Relaxed crystal structures

Sc6As5S (C2/m), relaxed in r2SCAN:
{"group": "C2/m", "cell": {"a": 6.658, "b": 11.524, "c": 6.654, "beta": 109.48}, "sites": [["Sc", "4i", 0.2503, 0, 0.751], ["Sc", "8j", 0.2498, 0.3334, 0.7498], ["As", "2a", 0, 0, 0], ["As", "4g", 0, 0.3333, 0], ["As", "4h", 0, 0.1667, 0.5], ["S", "2d", 0, 0.5, 0.5]]}

Sc6Sb5S (C2/m), relaxed in r2SCAN:
{"group": "C2/m", "cell": {"a": 7.093, "b": 12.242, "c": 7.078, "beta": 109.59}, "sites": [["Sc", "4i", 0.263, 0, 0.7486], ["Sc", "8j", 0.2391, 0.3402, 0.7399], ["Sb", "2a", 0, 0, 0], ["Sb", "4g", 0, 0.3277, 0], ["Sb", "4h", 0, 0.1653, 0.5], ["S", "2d", 0, 0.5, 0.5]]}

Sc6As5Se (C2/m), relaxed in r2SCAN:
{"group": "C2/m", "cell": {"a": 6.704, "b": 11.605, "c": 6.701, "beta": 109.48}, "sites": [["Sc", "4i", 0.2447, 0, 0.7535], ["Sc", "8j", 0.2545, 0.3301, 0.7536], ["As", "2a", 0, 0, 0], ["As", "4g", 0, 0.3352, 0], ["As", "4h", 0, 0.1669, 0.5], ["Se", "2d", 0, 0.5, 0.5]]}

Y6As5S (C2/m), relaxed in r2SCAN:
{"group": "C2/m", "cell": {"a": 7.081, "b": 12.254, "c": 7.077, "beta": 109.52}, "sites": [["Y", "4i", 0.2496, 0, 0.7513], ["Y", "8j", 0.2505, 0.3329, 0.7505], ["As", "2a", 0, 0, 0], ["As", "4g", 0, 0.3336, 0], ["As", "4h", 0, 0.1667, 0.5], ["S", "2d", 0, 0.5, 0.5]]}

ScSe (Fm-3m), relaxed in r2SCAN:
{"group": "Fm-3m", "cell": {"a": 5.46}, "sites": [["Sc", "4a", 0, 0, 0], ["Se", "4b", 0.5, 0.5, 0.5]]}

ZrAs (Fm-3m), relaxed in r2SCAN:
{"group": "Fm-3m", "cell": {"a": 5.459}, "sites": [["Zr", "4a", 0, 0, 0], ["As", "4b", 0.5, 0.5, 0.5]]}

Sc4AsSe3 (Pm-3m), relaxed in r2SCAN:
{"group": "Pm-3m", "cell": {"a": 5.46}, "sites": [["As", "1a", 0, 0, 0], ["Se", "3c", 0, 0.5, 0.5], ["Sc", "1b", 0.5, 0.5, 0.5], ["Sc", "3d", 0.5, 0, 0]]}
